Relaxed crystal structures

ZnGa(CN2)N (P63mc), relaxed in r2SCAN+rVV10:
{"group": "P6_3mc", "cell": {"a": 3.097, "c": 14.41}, "sites": [["Zn", "2b", "1/3", "2/3", 0], ["Ga", "2b", "1/3", "2/3", 0.3408], ["C", "2b", "1/3", "2/3", 0.6663], ["N", "2a", 0, 0, 0.4068], ["N", "2b", "1/3", "2/3", 0.5819], ["N", "2b", "1/3", "2/3", 0.7517]]}

ZnGa(CN2)N (P2221), relaxed in r2SCAN+rVV10:
{"group": "P222_1", "cell": {"a": 4.641, "b": 6.872, "c": 4.599}, "sites": [["Zn", "2c", 0, 0.1501, 0.25], ["Ga", "2d", 0.5, 0.8496, 0.25], ["N", "2a", 0.7349, 0, 0], ["C", "2b", 0.2595, 0.5, 0], ["N", "4e", 0.2539, 0.3225, 0.9851]]}

ZnGa(CN2)N (Cc), relaxed in r2SCAN+rVV10:
{"group": "Cc", "cell": {"a": 8.519, "b": 5.064, "c": 6.277, "beta": 113.27}, "sites": [["Ga", "4a", 0.1965, 0.457, 0.834], ["Zn", "4a", 0.804, 0.541, 0.162], ["C", "4a", 0.0005, 0.0611, 0.2431], ["N", "4a", 0.0038, 0.3223, 0.2449], ["N", "4a", 0.1465, 0.916, 0.3078], ["N", "4a", 0.8394, 0.9361, 0.1714]]}

ZnGa(CN2)N (P3m1), relaxed in r2SCAN+rVV10:
{"group": "P3m1", "cell": {"a": 3.224, "c": 7.703}, "sites": [["Ga", "1b", "1/3", "2/3", 0], ["N", "1c", "2/3", "1/3", 0.0727], ["Zn", "1c", "2/3", "1/3", 0.3272], ["N", "1b", "1/3", "2/3", 0.4341], ["C", "1b", "1/3", "2/3", 0.5997], ["N", "1b", "1/3", "2/3", 0.752]]}

ZnCN2 (R3m), relaxed in r2SCAN+rVV10:
{"group": "R3m", "cell": {"a": 3.315, "c": 15.229}, "sites": [["Zn", "3a", 0, 0, 0], ["N", "3a", 0, 0, 0.1244], ["C", "3a", 0, 0, 0.2013], ["N", "3a", 0, 0, 0.2858]]}

ZnGa(CN2)N (P-421m), relaxed in r2SCAN+rVV10:
{"group": "P-42_1m", "cell": {"a": 4.59, "c": 41.357}, "sites": [["Zn", "2a", 0, 0, 0], ["Zn", "2c", 0, 0.5, 0.1137], ["Zn", "2c", 0, 0.5, 0.3424], ["Zn", "2c", 0, 0.5, 0.8863], ["Zn", "4d", 0, 0, 0.2275], ["Ga", "2b", 0, 0, 0.5], ["Ga", "2c", 0, 0.5, 0.4473], ["Ga", "2c", 0, 0.5, 0.553], ["Ga", "2c", 0, 0.5, 0.6572], ["Ga", "4d", 0, 0, 0.3942], ["C", "4e", 0.2429, 0.7429, 0.7157], ["C", "4e", 0.25, 0.75, 0.1706], ["C", "4e", 0.25, 0.75, 0.9431], ["N", "4e", 0.2403, 0.7403, 0.6862], ["N", "4e", 0.25, 0.75, 0.141], ["N", "4e", 0.2501, 0.7501, 0.2001], ["N", "4e", 0.25, 0.75, 0.9136], ["N", "4e", 0.25, 0.75, 0.9727], ["N", "4e", 0.2505, 0.7505, 0.4736], ["N", "4e", 0.2514, 0.7514, 0.5793], ["N", "4e", 0.2506, 0.7506, 0.7452], ["N", "4e", 0.2562, 0.7562, 0.3678]]}

ZnGa(CN2)N (Pmn21), relaxed in r2SCAN+rVV10:
{"group": "Pmn2_1", "cell": {"a": 3.23, "b": 7.984, "c": 5.368}, "sites": [["Ga", "2a", 0, 0.0489, 0], ["N", "2a", 0, 0.0491, 0.3604], ["Zn", "2a", 0, 0.2814, 0.4752], ["N", "2a", 0, 0.2759, 0.8663], ["C", "2a", 0, 0.4259, 0.9101], ["N", "2a", 0, 0.5786, 0.9241]]}

ZnCN2 (Cmc21), relaxed in r2SCAN+rVV10:
{"group": "Cmc2_1", "cell": {"a": 3.348, "b": 10.103, "c": 6.077}, "sites": [["Zn", "4a", 0, 0.0864, 0.49], ["N", "4a", 0, 0.0778, 0.824], ["C", "4a", 0, 0.1935, 0.8837], ["N", "4a", 0, 0.3117, 0.9276]]}

ZnGa(CN2)N (Pmc21), relaxed in r2SCAN+rVV10:
{"group": "Pmc2_1", "cell": {"a": 3.244, "b": 47.949, "c": 5.344}, "sites": [["Ga", "2a", 0, 0.0189, -0.0088], ["N", "2a", 0, 0.0193, 0.3641], ["Ga", "2b", 0.5, 0.0376, 0.4914], ["N", "2b", 0.5, 0.0372, 0.8641], ["Ga", "2b", 0.5, 0.0754, -0.0092], ["N", "2b", 0.5, 0.0758, 0.3641], ["Ga", "2a", 0, 0.094, 0.4918], ["N", "2a", 0, 0.0935, 0.8644], ["Ga", "2a", 0, 0.1319, -0.0086], ["N", "2a", 0, 0.1325, 0.3639], ["Ga", "2b", 0.5, 0.1497, 0.5], ["N", "2b", 0.5, 0.1493, 0.8616], ["Zn", "2b", 0.5, 0.1877, 0.9748], ["N", "2b", 0.5, 0.1874, 0.3687], ["C", "2b", 0.5, 0.2125, 0.4082], ["N", "2b", 0.5, 0.238, 0.4169], ["Zn", "2a", 0, 0.2605, 0.4854], ["N", "2a", 0, 0.261, 0.8653], ["C", "2a", 0, 0.2361, 0.9089], ["N", "2a", 0, 0.2107, 0.9236], ["Zn", "2a", 0, 0.2985, 0.9857], ["N", "2a", 0, 0.2982, 0.3673], ["C", "2a", 0, 0.3232, 0.4062], ["N", "2a", 0, 0.3488, 0.4157], ["Zn", "2b", 0.5, 0.371, 0.4851], ["N", "2b", 0.5, 0.371, 0.8664], ["C", "2b", 0.5, 0.346, 0.9059], ["N", "2b", 0.5, 0.3205, 0.9161], ["Zn", "2b", 0.5, 0.4085, 0.9856], ["N", "2b", 0.5, 0.4087, 0.367], ["C", "2b", 0.5, 0.4337, 0.4055], ["N", "2b", 0.5, 0.4592, 0.415], ["Zn", "2a", 0, 0.4813, 0.4855], ["N", "2a", 0, 0.4811, 0.8668], ["C", "2a", 0, 0.4561, 0.9055], ["N", "2a", 0, 0.4306, 0.9151]]}

ZnGa(CN2)N (Cc), relaxed in HSE06+D3:
{"group": "Cc", "cell": {"a": 8.499, "b": 5.047, "c": 6.278, "beta": 113.48}, "sites": [["Ga", "4a", 0.1965, 0.4563, 0.834], ["Zn", "4a", 0.8033, 0.5417, 0.1619], ["C", "4a", 0.0001, 0.0619, 0.2431], ["N", "4a", 0.004, 0.3223, 0.245], ["N", "4a", 0.1457, 0.9164, 0.3073], ["N", "4a", 0.8391, 0.938, 0.1716]]}

ZnGa(CN2)N (P-421m), relaxed in HSE06+D3:
{"group": "P-42_1m", "cell": {"a": 4.593, "c": 41.211}, "sites": [["Zn", "2a", 0, 0, 0], ["Zn", "2c", 0, 0.5, 0.1142], ["Zn", "2c", 0, 0.5, 0.3435], ["Zn", "2c", 0, 0.5, 0.8858], ["Zn", "4d", 0, 0, 0.2283], ["Ga", "2b", 0, 0, 0.5], ["Ga", "2c", 0, 0.5, 0.4478], ["Ga", "2c", 0, 0.5, 0.5525], ["Ga", "2c", 0, 0.5, 0.6561], ["Ga", "4d", 0, 0, 0.3952], ["C", "4e", 0.2426, 0.7426, 0.7146], ["C", "4e", 0.25, 0.75, 0.1712], ["C", "4e", 0.25, 0.75, 0.9429], ["N", "4e", 0.2394, 0.7394, 0.6852], ["N", "4e", 0.25, 0.75, 0.1418], ["N", "4e", 0.2501, 0.7501, 0.2007], ["N", "4e", 0.25, 0.75, 0.9134], ["N", "4e", 0.25, 0.75, 0.9724], ["N", "4e", 0.2505, 0.7505, 0.4738], ["N", "4e", 0.2514, 0.7514, 0.5786], ["N", "4e", 0.2504, 0.7504, 0.7441], ["N", "4e", 0.2566, 0.7566, 0.3689]]}

ZnGa(CN2)N (P-421m), relaxed in r2SCAN+rVV10:
{"group": "P-42_1m", "cell": {"a": 4.602, "c": 13.772}, "sites": [["Zn", "2a", 0, 0, 0], ["Zn", "2c", 0, 0.5, 0.3456], ["Ga", "2b", 0, 0, 0.5], ["Ga", "2c", 0, 0.5, 0.6547], ["C", "4e", 0.2435, 0.7435, 0.8295], ["N", "4e", 0.2409, 0.7409, 0.7408], ["N", "4e", 0.2509, 0.7509, 0.9181], ["N", "4e", 0.2577, 0.7577, 0.4208]]}
